Relaxed point defects in Ga4TiO8 (C2/m)

Each is one defect in a periodic cell, named by the atoms that it adds and removes. Nearby atoms may have rearranged, and its site needn't be the most stable one. Unless it was free, the lattice is the bulk crystal's, which may come from another functional.

Ga in place of one O atom (Ga21O39Ti5, charge +3), loosely relaxed in r2SCAN:
65
Lattice="-5.3836 0 7.8207 -6.1165 7.5576 -0.0272 -6.1165 -7.5576 -0.0272" pbc="T T T"
Ti -6.111 -1.529 -0.02
Ti -12.112 -0.034 -0.01
O -7.283 -2.979 0.521
O -7.201 -0.021 0.521
O -1.465 1.29 0.452
O -7.287 2.95 0.53
O -7.493 6.142 0.452
O -5.471 -4.589 1.672
O -5.268 -1.536 1.665
O -11.448 -0.021 1.734
O -5.267 1.484 1.669
O -5.438 4.525 1.665
Ga -8.134 -0.023 2.138
Ga -8.138 -6.085 2.21
Ga -8.144 -3.049 2.171
Ga -8.144 3 2.182
Ga -8.134 6.016 2.209
O -9.14 -4.56 2.349
O -9.155 -1.528 2.369
O -9.157 1.482 2.365
O -9.154 4.502 2.356
O -3.032 -0.037 2.461
Ga -4.939 -3.051 2.802
Ga -11.05 -1.607 2.757
Ga -4.919 -0.027 2.831
Ga -11.047 1.552 2.773
Ga -4.921 3.005 2.799
O -6.861 -3.05 3.537
O -12.928 -1.492 3.538
O -6.853 -0.02 3.522
O -12.935 1.439 3.538
O -6.852 3.005 3.538
O -10.8 -3.054 4.159
O -4.754 -1.533 4.212
O -4.744 1.483 4.212
O -10.805 3.003 4.161
Ga -12.726 -3.025 4.906
Ga -6.668 -1.546 4.859
Ga -6.647 1.506 4.851
Ga -12.734 2.979 4.906
Ga -12.881 -0.021 4.951
Ga -9.977 -0.025 5.079
O -8.515 -4.56 5.363
O -14.702 -0.023 5.41
O -8.513 4.521 5.354
Ga -9.567 -6.04 5.528
Ga -9.488 -3.013 5.527
O -8.566 -1.404 5.504
O -8.554 1.376 5.514
Ga -9.496 2.983 5.533
Ga -9.571 5.996 5.518
O -12.429 -4.572 6.029
O -12.214 -1.482 5.995
O -12.234 1.44 6.004
O -12.427 4.527 6.023
O -6.411 -0.024 6.105
O -10.403 -3.111 7.149
O -10.077 0.002 7.15
Ga -8.078 0.069 7.1
O -10.415 3.068 7.146
O -10.47 -6.081 7.167
O -10.457 6.039 7.163
Ti -11.567 -4.482 7.702
Ti -11.615 4.473 7.721
Ti -11.468 1.522 7.788

Ga in place of one O atom (Ga21O39Ti5, charge +5), loosely relaxed in r2SCAN:
65
Lattice="-5.3836 0 7.8207 -6.1165 7.5576 -0.0272 -6.1165 -7.5576 -0.0272" pbc="T T T"
O -7.625 0.171 0.224
Ti -6.204 1.448 0.183
O -7.226 -3.044 0.451
Ga -9.514 0.056 0.537
O -7.314 3.043 0.54
O -7.174 6.024 0.506
O -7.132 -6.045 0.584
O -5.346 -1.422 1.612
O -11.222 0.036 1.607
O -5.199 4.47 1.557
O -5.281 -4.49 1.685
O -5.326 1.519 1.731
Ga -8.097 -2.928 2.067
O -9.114 -1.361 2.137
Ga -8.156 6.03 2.084
Ga -8.078 -6.009 2.186
O -9.125 1.421 2.232
Ga -8.113 2.989 2.229
O -2.956 0.027 2.34
O -9.115 4.514 2.343
O -9.034 -4.476 2.375
Ga -4.874 -2.931 2.728
Ga -11.045 -1.594 2.679
Ga -4.836 -0.002 2.81
Ga -11.034 1.591 2.809
Ga -4.811 3.044 2.828
Ga -8.544 -0.008 3.327
O -12.897 -1.548 3.364
O -6.813 -2.877 3.451
O -6.778 3.031 3.537
O -6.741 0.051 3.611
O -12.887 1.516 3.627
O -10.754 -2.993 4.09
O -10.668 0.056 4.143
O -4.604 -1.474 4.167
O -4.589 1.537 4.173
O -10.851 3.056 4.158
Ga -12.746 -0.163 4.653
Ga -12.74 3.27 4.689
Ga -12.691 -3.073 4.895
Ga -6.478 -1.431 4.904
Ga -6.487 1.561 4.902
O -8.521 -1.353 5.101
O -8.515 1.467 5.134
O -14.497 0.049 5.317
O -8.388 -4.464 5.381
Ga -9.46 -2.957 5.448
O -8.469 4.51 5.382
Ga -9.42 -5.996 5.499
Ga -9.514 3.021 5.477
Ga -9.422 6.076 5.511
Ga -9.562 0.059 5.741
O -12.259 -1.487 5.903
O -12.188 -4.562 6.028
O -12.256 4.636 5.984
O -6.15 0.057 6.072
O -10.598 2.827 6.987
O -10.317 -2.941 7.106
O -16.145 -1.24 7.237
O -10.515 0.08 7.222
O -10.071 -6.089 7.263
Ti -11.536 -1.587 7.701
Ti -11.37 -4.55 7.758
Ti -5.484 -0.029 7.76
Ti -11.538 4.386 7.753

Ga in place of one O atom (Ga21O39Ti5, charge -1), loosely relaxed in r2SCAN:
65
Lattice="-5.3836 0 7.8207 -6.1165 7.5576 -0.0272 -6.1165 -7.5576 -0.0272" pbc="T T T"
O -7.282 -6.044 0.529
O -7.304 0.003 0.502
O -7.254 3.014 0.486
O -7.291 6.038 0.494
O -7.305 -3.032 0.553
O -11.416 -0.037 1.564
O -5.346 -4.49 1.685
O -5.384 1.539 1.74
O -5.356 4.533 1.713
O -5.415 -1.523 1.752
Ga -8.176 -6.03 2.137
Ga -8.06 3.063 2.141
Ga -8.193 6.044 2.091
Ga -8.129 -3.003 2.204
Ga -8.092 0.014 2.166
O -9.045 1.556 2.164
O -9.163 -4.506 2.312
O -3.075 0.007 2.294
O -9.162 4.519 2.261
O -9.121 -1.481 2.405
Ga -10.977 1.583 2.652
Ga -4.911 -3.008 2.83
Ga -11.121 -1.534 2.795
Ga -4.943 0.006 2.809
Ga -4.91 3.04 2.84
O -13.141 -1.57 3.512
O -13.127 1.518 3.545
O -6.876 -3.027 3.589
O -6.864 0.016 3.584
O -6.856 3.031 3.579
O -10.791 -3.09 4.196
O -4.681 -1.491 4.175
O -4.671 1.513 4.181
O -10.792 3.2 4.192
Ga -10.515 0.173 4.406
Ga -12.955 -0.061 4.835
Ga -12.751 -3.02 4.911
Ga -6.547 -1.548 4.938
Ga -6.54 1.525 4.94
Ga -12.717 2.981 4.877
O -8.498 -4.523 5.421
O -14.739 -0.015 5.37
O -8.516 4.487 5.386
Ga -9.502 2.923 5.52
Ga -9.555 5.974 5.538
Ga -9.548 -6.007 5.555
Ga -9.512 -2.978 5.568
O -8.273 -1.636 5.732
O -8.202 1.653 5.847
O -12.201 1.392 5.923
O -12.176 -4.489 6
O -12.381 -1.499 6.036
O -6.101 -0.015 6.008
O -12.227 4.469 6.016
Ga -9.045 0.008 6.082
O -10.352 -6.016 7.205
O -10.379 -2.975 7.207
O -10.349 2.969 7.186
O -10.346 6.003 7.19
O -10.289 -0.026 7.469
Ti -11.523 -4.53 7.747
Ti -11.487 4.503 7.735
Ti -11.554 -1.522 7.79
Ti -5.383 -0.014 7.799
Ti -11.483 1.49 7.78

Ga in place of one O atom (Ga21O39Ti5, charge -3), loosely relaxed in r2SCAN:
65
Lattice="-5.3836 0 7.8207 -6.1165 7.5576 -0.0272 -6.1165 -7.5576 -0.0272" pbc="T T T"
Ti -6.251 -1.504 0.025
Ti -6.257 1.434 0.027
O -7.268 -6.041 0.514
O -7.253 -3.131 0.548
O -7.257 3.077 0.547
O -7.272 6.001 0.506
O -7.318 -0.022 0.68
O -11.566 -0.024 1.614
O -5.335 -4.5 1.717
O -5.348 4.466 1.722
O -5.379 -1.564 1.776
O -5.379 1.522 1.777
O -9.124 -1.653 1.908
O -9.126 1.602 1.925
Ga -8.125 -6.069 2.143
Ga -8.121 6.025 2.139
Ga -8.092 -3.089 2.176
Ga -8.095 3.041 2.176
O -9.153 -4.57 2.324
O -3.041 -0.024 2.305
O -9.149 4.527 2.33
Ga -8.413 -0.028 2.451
Ga -10.978 -1.601 2.72
Ga -10.992 1.565 2.718
Ga -4.961 -0.021 2.812
Ga -4.897 -3.021 2.868
Ga -4.896 2.982 2.866
O -13.075 -1.652 3.535
O -13.082 1.617 3.538
O -6.906 -2.999 3.612
O -6.881 -0.02 3.609
O -6.899 2.959 3.609
O -10.801 -3.19 4.216
O -4.67 -1.499 4.214
Ga -10.372 -0.018 4.249
O -4.666 1.457 4.213
O -10.807 3.162 4.223
Ga -12.756 -3.04 4.909
Ga -12.665 -0.022 4.896
Ga -12.758 3.001 4.916
Ga -6.572 -1.539 4.978
Ga -6.567 1.5 4.975
O -14.61 -0.023 5.304
O -8.536 -4.497 5.405
O -8.53 4.454 5.401
Ga -9.476 -6.05 5.54
Ga -9.477 6.004 5.535
Ga -9.539 -2.947 5.582
Ga -9.537 2.905 5.574
O -8.262 -1.654 5.874
O -8.248 1.628 5.889
O -12.189 -4.519 6.013
O -6.136 -0.018 6.038
O -12.21 4.482 6.021
O -12.444 -1.576 6.137
Ga -9.142 -0.01 6.075
O -12.445 1.536 6.141
O -10.312 -6.069 7.183
O -10.374 -2.985 7.229
O -10.373 2.947 7.223
O -10.315 6.019 7.179
O -10.388 -0.026 7.461
Ti -11.459 4.468 7.75
Ti -11.464 -4.541 7.75
Ti -11.47 7.52 7.773

Ga in place of one O atom (Ga21O39Ti5, charge +2, atomic moments summing to 0.9 μB), loosely relaxed in r2SCAN:
65
Lattice="-5.3836 0 7.8207 -6.1165 7.5576 -0.0272 -6.1165 -7.5576 -0.0272" pbc="T T T"
Ti -12.106 -0.028 -0.018
O -7.547 6.179 0.436
O -7.309 -2.999 0.521
O -1.475 1.285 0.456
O -7.315 2.96 0.532
O -7.264 -0.017 0.56
O -5.448 -4.577 1.665
O -5.258 -1.531 1.676
O -11.439 -0.021 1.736
O -5.247 1.483 1.676
O -5.438 4.528 1.665
Ga -8.151 -6.08 2.201
Ga -8.142 -3.045 2.159
Ga -8.151 -0.023 2.157
Ga -8.145 2.998 2.174
Ga -8.143 6.021 2.2
O -9.142 -4.553 2.371
O -9.161 -1.535 2.412
O -9.162 1.488 2.418
O -9.151 4.504 2.371
O -3.03 -0.033 2.503
Ga -4.938 -3.043 2.797
Ga -11.057 -1.607 2.759
Ga -4.926 -0.025 2.833
Ga -11.058 1.562 2.761
Ga -4.929 2.999 2.793
O -6.86 -3.051 3.533
O -12.931 -1.487 3.525
O -6.854 -0.021 3.531
O -12.933 1.44 3.522
O -6.854 3.006 3.537
O -10.806 -3.051 4.157
O -4.752 -1.535 4.221
O -4.748 1.486 4.22
O -10.808 3.007 4.158
Ga -12.726 -3.021 4.908
Ga -6.655 -1.55 4.857
Ga -12.887 -0.021 4.947
Ga -6.646 1.508 4.858
Ga -12.731 2.977 4.903
Ga -9.947 -0.02 5.067
O -8.517 -4.568 5.343
O -8.515 4.523 5.337
O -14.709 -0.021 5.407
Ga -9.578 -6.039 5.539
Ga -9.481 -3.016 5.512
O -8.549 -1.41 5.496
O -8.545 1.374 5.504
Ga -9.487 2.978 5.522
Ga -9.574 5.995 5.535
O -12.427 -4.569 6.022
O -12.245 -1.483 5.985
O -12.242 1.441 5.984
O -12.434 4.525 6.018
O -6.395 -0.024 6.097
O -10.381 -3.107 7.127
Ga -8.043 0.008 7.12
O -10.391 3.075 7.129
O -10.471 -6.083 7.173
O -10.035 -0.021 7.156
O -10.462 6.046 7.169
Ti -11.578 -4.416 7.705
Ti -11.606 4.393 7.714
Ti -11.454 -1.452 7.775
Ti -11.453 1.439 7.776

Ga in place of one O atom (Ga21O39Ti5, charge +4, atomic moments summing to 0.7 μB), loosely relaxed in r2SCAN:
65
Lattice="-5.3836 0 7.8207 -6.1165 7.5576 -0.0272 -6.1165 -7.5576 -0.0272" pbc="T T T"
Ti -6.088 -1.546 0.01
Ti -12.105 -0.019 -0.011
Ti -6.084 1.53 0.005
O -7.301 -2.951 0.498
O -7.203 -0.022 0.505
O -1.439 1.306 0.477
O -7.311 2.915 0.502
O -7.54 6.18 0.451
O -5.488 -4.537 1.643
O -5.488 4.487 1.643
O -5.271 -1.523 1.676
O -11.434 -0.021 1.749
O -5.275 1.48 1.676
Ga -8.147 -0.024 2.127
Ga -8.146 -6.069 2.225
Ga -8.15 -3.042 2.164
Ga -8.15 2.995 2.174
Ga -8.15 6.018 2.221
O -9.15 -4.551 2.347
O -9.177 -1.525 2.369
O -9.175 1.478 2.375
O -9.154 4.502 2.353
O -3.03 -0.025 2.501
Ga -11.061 -1.661 2.681
Ga -11.058 1.615 2.686
Ga -4.933 -3.035 2.812
Ga -4.929 2.992 2.811
Ga -4.918 -0.022 2.862
O -6.865 -3.034 3.527
O -12.913 -1.486 3.531
O -6.865 -0.022 3.513
O -12.909 1.437 3.532
O -6.864 2.989 3.532
O -10.798 -3.061 4.128
O -10.801 3.015 4.131
O -4.761 -1.528 4.222
O -4.76 1.483 4.22
Ga -6.694 -1.538 4.844
Ga -6.689 1.494 4.845
Ga -12.705 -3.017 4.888
Ga -12.922 -0.024 4.928
Ga -12.705 2.971 4.888
Ga -10.021 -0.029 5.331
O -8.495 -4.587 5.357
O -14.701 -0.023 5.443
O -8.495 4.54 5.363
Ga -9.581 -6.044 5.528
Ga -9.484 -3.041 5.513
O -8.611 -1.411 5.487
O -8.61 1.368 5.5
Ga -9.493 2.998 5.522
Ga -9.581 5.998 5.532
O -12.027 -1.406 5.91
O -12.038 1.364 5.916
O -12.442 -4.569 6.009
O -12.447 4.524 6.006
O -6.425 -0.023 6.108
O -10.412 -3.123 7.135
O -10.427 3.084 7.138
O -10.473 -6.076 7.173
Ga -8.018 0.002 7.212
O -10.475 6.034 7.174
O -9.983 -0.02 7.282
Ti -11.598 -4.479 7.678
Ti -11.629 4.463 7.686

Ga in place of one O atom (Ga21O39Ti5, charge -2, atomic moments summing to 2.4 μB), loosely relaxed in r2SCAN:
65
Lattice="-5.3836 0 7.8207 -6.1165 7.5576 -0.0272 -6.1165 -7.5576 -0.0272" pbc="T T T"
Ti -6.168 -1.462 -0.012
Ti -6.168 1.428 -0.014
O -7.288 -6.064 0.512
O -7.308 -3.114 0.549
O -7.325 3.07 0.549
O -7.291 6.027 0.509
O -7.37 -0.03 0.613
O -11.476 -0.024 1.602
O -5.32 -4.526 1.7
O -5.328 4.482 1.7
O -5.394 -1.556 1.782
O -5.397 1.511 1.783
Ga -8.157 -6.065 2.122
Ga -8.154 6.024 2.121
Ga -8.1 -3.078 2.189
Ga -8.106 3.034 2.193
O -9.161 -4.561 2.342
O -9.112 -1.585 2.291
Ga -8.166 -0.022 2.257
O -3.053 -0.021 2.331
O -9.112 1.538 2.305
O -9.158 4.522 2.351
Ga -11.072 -1.572 2.707
Ga -11.078 1.528 2.711
Ga -4.91 -3.043 2.847
Ga -4.942 -0.023 2.817
Ga -4.912 3 2.846
O -13.051 -1.597 3.5
O -13.058 1.559 3.502
O -6.858 -3.051 3.591
O -6.873 -0.023 3.616
O -6.857 3.009 3.591
O -10.794 -3.096 4.19
O -4.681 -1.52 4.212
O -4.68 1.475 4.21
O -10.794 3.054 4.193
Ga -10.477 -0.02 4.411
Ga -12.744 -3.024 4.91
Ga -12.837 -0.018 4.902
Ga -6.55 1.523 4.95
Ga -12.748 2.987 4.913
Ga -6.551 -1.564 4.954
O -14.683 -0.021 5.317
O -8.531 -4.529 5.372
O -8.525 4.488 5.373
Ga -9.529 -6.038 5.56
Ga -9.532 -2.987 5.576
Ga -9.526 2.945 5.571
Ga -9.526 5.994 5.561
O -8.252 -1.693 5.791
O -8.25 1.648 5.791
O -12.177 -4.505 5.996
O -6.186 -0.019 6.036
O -12.181 4.464 5.997
O -12.392 -1.546 6.071
Ga -9.029 -0.023 6.082
O -12.403 1.508 6.074
O -10.348 -6.075 7.193
O -10.352 -3.027 7.222
O -10.345 2.984 7.214
O -10.348 6.034 7.192
O -10.249 -0.03 7.477
Ti -11.505 -4.491 7.755
Ti -5.382 -0.03 7.78
Ti -11.508 4.43 7.757

Ga in place of one Ti atom (Ga21O40Ti4, charge -1), relaxed in r2SCAN:
65
Lattice="-5.3836 0 7.8207 -6.1165 7.5576 -0.0272 -6.1165 -7.5576 -0.0272" pbc="T T T"
O -7.271 -6.003 0.573
O -7.25 -3.01 0.581
O -7.248 0 0.584
O -7.25 3.01 0.582
O -7.27 6.007 0.573
O -5.278 -4.52 1.71
O -5.272 -1.508 1.702
O -11.414 0 1.672
O -5.273 1.507 1.702
O -5.279 4.519 1.708
Ga -8.098 -6.045 2.2
Ga -8.098 -3.022 2.213
Ga -8.103 -0.001 2.215
Ga -8.099 3.021 2.216
Ga -8.099 6.045 2.199
O -9.107 -4.531 2.407
O -9.11 -1.513 2.4
O -2.989 0 2.428
O -9.109 1.511 2.403
O -9.107 4.531 2.406
Ga -4.894 -3.021 2.836
Ga -11.025 -1.501 2.775
Ga -4.896 0 2.836
Ga -11.025 1.5 2.775
Ga -4.894 3.02 2.836
O -12.935 -1.517 3.546
O -12.934 1.516 3.546
O -6.808 -3.014 3.572
O -6.808 -0.001 3.57
O -6.808 3.014 3.572
O -10.804 -3.014 4.187
O -4.678 -1.518 4.213
O -10.806 0 4.191
O -4.679 1.518 4.212
O -10.804 3.014 4.189
Ga -12.718 -3.02 4.923
Ga -12.718 0 4.924
Ga -12.719 3.021 4.922
Ga -6.588 -1.501 4.986
Ga -6.588 1.501 4.986
O -8.506 -4.53 5.349
O -14.625 0.001 5.33
O -8.502 -1.51 5.362
O -8.502 1.511 5.363
O -8.506 4.531 5.35
Ga -9.513 -3.021 5.545
Ga -9.511 0 5.545
Ga -9.513 3.022 5.547
Ga -9.516 -6.044 5.561
Ga -9.513 6.046 5.558
O -12.335 -4.519 6.051
O -12.343 -1.508 6.057
O -6.192 0 6.086
O -12.343 1.508 6.058
O -12.335 4.519 6.052
O -10.339 -6.001 7.188
O -10.364 -3.008 7.177
O -10.366 -0.001 7.177
O -10.363 3.01 7.179
O -10.339 6.004 7.186
Ga -11.495 -7.55 7.789
Ti -11.501 -4.571 7.791
Ti -11.495 -1.517 7.79
Ti -11.502 1.531 7.79
Ti -11.497 4.584 7.79

Ti in place of one O atom (Ga20O39Ti6, charge +2, atomic moments summing to 1.8 μB), loosely relaxed in r2SCAN:
65
Lattice="-5.3836 0 7.8207 -6.1165 7.5576 -0.0272 -6.1165 -7.5576 -0.0272" pbc="T T T"
Ti -6.152 -7.474 0
Ti -5.844 -1.576 -0.012
Ti -6.169 4.598 0.011
O -7.377 -2.948 0.531
O -7.325 -6.055 0.594
O -7.257 3.077 0.575
O -7.271 6.071 0.599
O -5.354 -4.503 1.718
O -5.27 -1.498 1.712
O -11.445 0.021 1.701
O -5.299 1.512 1.694
O -5.3 4.557 1.727
Ga -7.921 0.066 1.856
O -9.136 -1.493 1.999
Ga -8.128 3.006 2.209
Ga -8.109 6.057 2.246
Ga -8.119 -6.033 2.264
Ga -8.092 -3.013 2.271
O -9.122 -4.511 2.424
O -9.093 1.473 2.374
O -3.001 0.007 2.518
O -9.106 4.538 2.464
Ga -4.893 -3.046 2.837
Ga -10.998 -1.478 2.792
Ga -4.92 0.046 2.848
Ga -10.982 1.524 2.795
Ga -4.906 3.046 2.841
O -6.837 0.019 3.513
O -6.821 -3.004 3.593
O -12.958 -1.496 3.63
O -12.926 1.527 3.582
O -6.825 3.053 3.574
O -4.743 -1.506 4.131
O -10.801 -2.956 4.205
O -10.821 -0.022 4.209
O -4.673 1.548 4.229
O -10.767 3.033 4.206
Ga -12.721 -3.014 4.895
Ga -6.647 -1.472 4.912
Ga -12.733 0.041 4.922
Ga -6.6 1.512 4.928
Ga -12.683 3.043 4.96
O -8.516 -1.483 5.331
O -8.464 -4.534 5.378
O -8.483 1.538 5.411
Ga -9.463 -3.028 5.508
O -14.639 -0.032 5.549
Ga -9.505 0.038 5.523
Ga -9.464 3.066 5.549
Ga -9.703 6.098 5.451
Ga -9.507 -6.019 5.582
O -8.506 4.656 5.605
O -12.368 -4.494 6.046
O -6.12 -0.018 6.049
O -12.242 4.599 6.039
O -12.329 1.51 6.097
O -12.559 -1.454 6.268
O -10.315 -3.041 7.145
O -10.369 -6.004 7.203
O -10.415 0.008 7.176
O -10.309 3.078 7.199
O -10.118 6.06 7.284
Ti -14.124 -1.618 7.522
Ti -11.554 -4.576 7.78
Ti -11.396 1.676 7.754

Ti in place of one O atom (Ga20O39Ti6, charge +4), loosely relaxed in r2SCAN:
65
Lattice="-5.3836 0 7.8207 -6.1165 7.5576 -0.0272 -6.1165 -7.5576 -0.0272" pbc="T T T"
Ti -6.157 -4.516 0.018
Ti -6.153 4.522 0.016
Ti -9.852 -0.011 0.411
O -7.194 -3.043 0.544
O -7.191 3.042 0.543
O -7.318 -6.046 0.606
O -7.312 6.048 0.605
O -11.317 -0.003 1.593
O -5.312 -4.579 1.718
O -5.337 -1.473 1.706
O -5.341 1.464 1.706
O -5.312 4.574 1.719
Ga -7.701 -0.001 1.924
O -9.156 -1.398 2.038
O -9.15 1.393 2.039
Ga -8.141 2.97 2.148
Ga -8.144 -2.974 2.151
Ga -8.133 -6.012 2.307
Ga -8.13 6.009 2.304
O -9.14 -4.496 2.371
O -9.137 4.492 2.368
O -2.966 -0.003 2.52
Ga -4.916 -3.032 2.817
Ga -4.92 3.026 2.817
Ga -11.011 -1.54 2.89
Ga -4.846 -0.003 2.869
Ga -11.008 1.535 2.888
O -6.846 -3.019 3.535
O -6.845 3.013 3.536
O -12.92 -1.488 3.592
O -6.799 -0.003 3.55
O -12.921 1.484 3.592
O -10.778 -0.002 4.149
O -10.792 -3.03 4.191
O -4.667 -1.512 4.214
O -4.668 1.505 4.214
O -10.79 3.025 4.189
Ga -6.621 -1.542 4.867
Ga -6.62 1.535 4.866
Ga -12.696 -3.031 4.961
Ga -12.706 -0.002 4.988
Ga -12.697 3.027 4.96
O -8.497 -1.52 5.321
O -8.495 1.516 5.323
O -8.466 -4.566 5.4
O -8.463 4.56 5.397
Ga -9.527 -6.039 5.542
Ga -9.457 -3.052 5.503
Ga -9.482 -0.002 5.509
Ga -9.456 3.047 5.501
Ga -9.523 6.033 5.539
O -14.586 -0.002 5.728
O -6.231 -0.003 6.032
O -12.228 -4.596 6.052
O -12.274 -1.508 6.105
O -12.272 1.505 6.104
O -12.232 4.59 6.053
O -10.273 -3.087 7.19
O -10.35 -0.001 7.191
O -10.27 3.087 7.189
O -10.221 -6.21 7.313
O -10.214 6.193 7.313
Ti -11.279 -1.628 7.719
Ti -11.282 1.634 7.718
Ti -5.761 0.005 7.761

Ti in place of one O atom (Ga20O39Ti6, charge +6), loosely relaxed in r2SCAN:
65
Lattice="-5.3836 0 7.8207 -6.1165 7.5576 -0.0272 -6.1165 -7.5576 -0.0272" pbc="T T T"
Ti -6.189 -4.437 -0.006
Ti -12.205 -0.018 -0.033
Ti -5.988 -1.53 0.15
O -7.492 -0.065 0.428
O -7.454 2.702 0.394
O -7.161 -6.034 0.501
O -7.213 6.06 0.541
O -7.254 -2.987 0.564
O -5.235 -4.512 1.632
O -5.26 1.4 1.643
O -5.21 -1.534 1.724
O -11.459 -0.056 1.718
O -5.468 4.438 1.716
O -9.125 1.426 2
Ga -8.102 -6.059 2.106
Ga -8.103 -3.058 2.249
Ga -8.078 2.968 2.162
Ga -8.045 6.003 2.211
O -9.113 -4.566 2.349
Ga -8.098 -0.095 2.285
O -9.137 -1.572 2.419
O -9.037 4.485 2.39
O -2.908 -0.033 2.483
Ga -10.991 1.504 2.721
Ga -11.01 -1.577 2.806
Ga -4.864 2.972 2.763
Ga -4.808 -3.097 2.885
Ga -4.801 -0.054 2.89
O -6.758 -0.077 3.543
O -12.933 1.586 3.482
O -6.813 2.864 3.503
O -6.756 -3.045 3.555
O -12.932 -1.556 3.697
O -4.686 1.475 4.099
O -10.809 -3.061 4.186
O -4.577 -1.565 4.22
O -10.846 -0.023 4.204
O -10.743 2.94 4.168
Ga -12.699 -3.271 4.739
Ga -12.752 0.124 4.663
Ga -6.602 1.405 4.934
Ga -12.702 3.047 4.864
Ga -6.537 -1.55 4.957
O -8.475 1.443 5.305
Ga -9.641 -6.073 5.418
O -8.438 -1.558 5.367
Ga -9.463 -3.053 5.522
Ga -9.471 -0.071 5.475
Ga -9.407 2.999 5.489
O -8.345 4.504 5.459
O -8.48 -4.626 5.562
O -14.498 0.026 5.587
Ga -9.408 6.002 5.555
O -12.157 -4.646 5.994
O -12.28 4.475 6.049
O -6.011 -0.02 6.05
O -12.511 1.441 6.125
O -10.501 -2.885 7.066
O -10.49 -0.079 7.053
O -10.292 3.003 7.144
O -10.277 5.988 7.206
O -15.989 1.378 7.265
Ti -13.991 1.306 7.453
Ti -11.428 4.642 7.714
Ti -11.189 1.545 7.752

Ti in place of one O atom (Ga20O39Ti6, charge +3, atomic moments summing to 0.9 μB), loosely relaxed in r2SCAN:
65
Lattice="-5.3836 0 7.8207 -6.1165 7.5576 -0.0272 -6.1165 -7.5576 -0.0272" pbc="T T T"
Ti -6.13 -4.538 0.002
Ti -6.135 4.531 0.004
Ti -9.792 -0.02 0.411
O -7.338 -6.032 0.601
O -7.188 -3.044 0.556
O -7.19 3.044 0.556
O -7.327 6.032 0.601
O -11.375 -0.002 1.619
O -5.299 -4.575 1.71
O -5.286 -1.484 1.705
O -5.285 1.48 1.706
O -5.297 4.572 1.709
Ga -7.624 0 1.898
O -9.124 -1.386 2.063
O -9.126 1.378 2.058
Ga -8.137 -2.962 2.156
Ga -8.142 2.955 2.154
Ga -8.129 -6.007 2.303
Ga -8.125 6.001 2.3
O -9.128 -4.486 2.39
O -9.128 4.482 2.384
O -2.952 -0.004 2.532
Ga -4.909 -3.039 2.821
Ga -4.911 3.036 2.821
Ga -11.008 -1.513 2.854
Ga -4.833 -0.001 2.872
Ga -11.008 1.509 2.855
O -6.837 -3.015 3.538
O -6.838 3.009 3.535
O -12.924 -1.498 3.594
O -6.773 -0.001 3.558
O -12.925 1.493 3.593
O -10.793 -3.014 4.183
O -4.668 -1.518 4.215
O -10.789 -0.002 4.164
O -4.666 1.513 4.219
O -10.791 3.01 4.182
Ga -6.616 -1.535 4.877
Ga -6.615 1.532 4.876
Ga -12.7 -3.026 4.956
Ga -12.713 -0.002 4.979
Ga -12.699 3.023 4.955
O -8.499 -1.515 5.322
O -8.499 1.512 5.323
O -8.473 -4.562 5.398
O -8.473 4.557 5.394
Ga -9.464 -3.045 5.499
Ga -9.496 -0.002 5.517
Ga -9.464 3.041 5.502
Ga -9.535 6.032 5.549
Ga -9.536 -6.036 5.559
O -14.598 -0.003 5.688
O -12.251 -4.579 6.048
O -6.254 -0.002 6.047
O -12.25 4.578 6.049
O -12.288 -1.505 6.107
O -12.283 1.503 6.103
O -10.281 -3.084 7.18
O -10.366 -0.002 7.194
O -10.281 3.08 7.182
O -10.29 -6.186 7.285
O -10.272 6.184 7.281
Ti -11.311 -1.632 7.737
Ti -11.309 1.623 7.735
Ti -5.75 0.005 7.783

Ti in place of one O atom (Ga20O39Ti6, charge +5, atomic moments summing to 0.9 μB), loosely relaxed in r2SCAN:
65
Lattice="-5.3836 0 7.8207 -6.1165 7.5576 -0.0272 -6.1165 -7.5576 -0.0272" pbc="T T T"
Ti -6.109 7.529 -0.026
Ti -5.993 -1.53 0.171
O -7.327 2.779 0.435
O -7.19 -6.037 0.505
O -7.353 -0.062 0.475
O -7.224 -3.006 0.568
O -7.237 6.033 0.561
O -5.22 -4.523 1.634
O -5.184 1.404 1.644
O -5.173 -1.547 1.732
O -11.46 -0.055 1.703
O -5.429 4.461 1.721
O -9.119 1.43 1.988
Ga -8.107 -6.055 2.11
Ga -8.063 2.965 2.144
Ga -8.088 -3.051 2.23
Ga -8.061 -0.085 2.242
Ga -8.045 6 2.236
O -9.1 -4.555 2.382
O -9.118 -1.557 2.403
O -9.027 4.476 2.423
O -2.9 -0.033 2.512
Ga -10.984 1.496 2.722
Ga -10.994 -1.567 2.797
Ga -4.859 2.978 2.761
Ga -4.806 -3.104 2.888
Ga -4.8 -0.054 2.889
O -6.752 -0.072 3.538
O -12.931 1.582 3.479
O -6.804 2.87 3.496
O -6.751 -3.054 3.551
O -12.929 -1.549 3.715
O -4.7 1.476 4.109
O -10.814 -3.055 4.187
O -4.589 -1.566 4.228
O -10.844 -0.019 4.19
O -10.744 2.939 4.17
Ga -12.709 -3.266 4.738
Ga -12.759 0.134 4.684
Ga -6.547 -1.556 4.943
Ga -6.607 1.408 4.93
Ga -12.698 3.035 4.875
O -8.448 -1.562 5.332
O -8.484 1.447 5.279
Ga -9.641 -6.073 5.416
Ga -9.47 -3.054 5.519
Ga -9.471 -0.07 5.467
Ga -9.416 2.999 5.499
O -8.36 4.508 5.455
O -8.489 -4.622 5.555
O -14.535 0.022 5.573
Ga -9.429 6 5.572
O -12.207 -4.633 5.992
O -12.297 4.478 6.045
O -6.079 -0.036 6.055
O -12.493 1.452 6.109
O -10.459 -0.099 7.045
O -10.497 -2.904 7.056
O -10.292 2.989 7.143
O -10.321 5.978 7.202
O -10.061 -6.128 7.252
Ti -14.046 1.361 7.44
Ti -11.478 4.593 7.736
Ti -11.524 -4.49 7.789
Ti -11.2 1.517 7.771
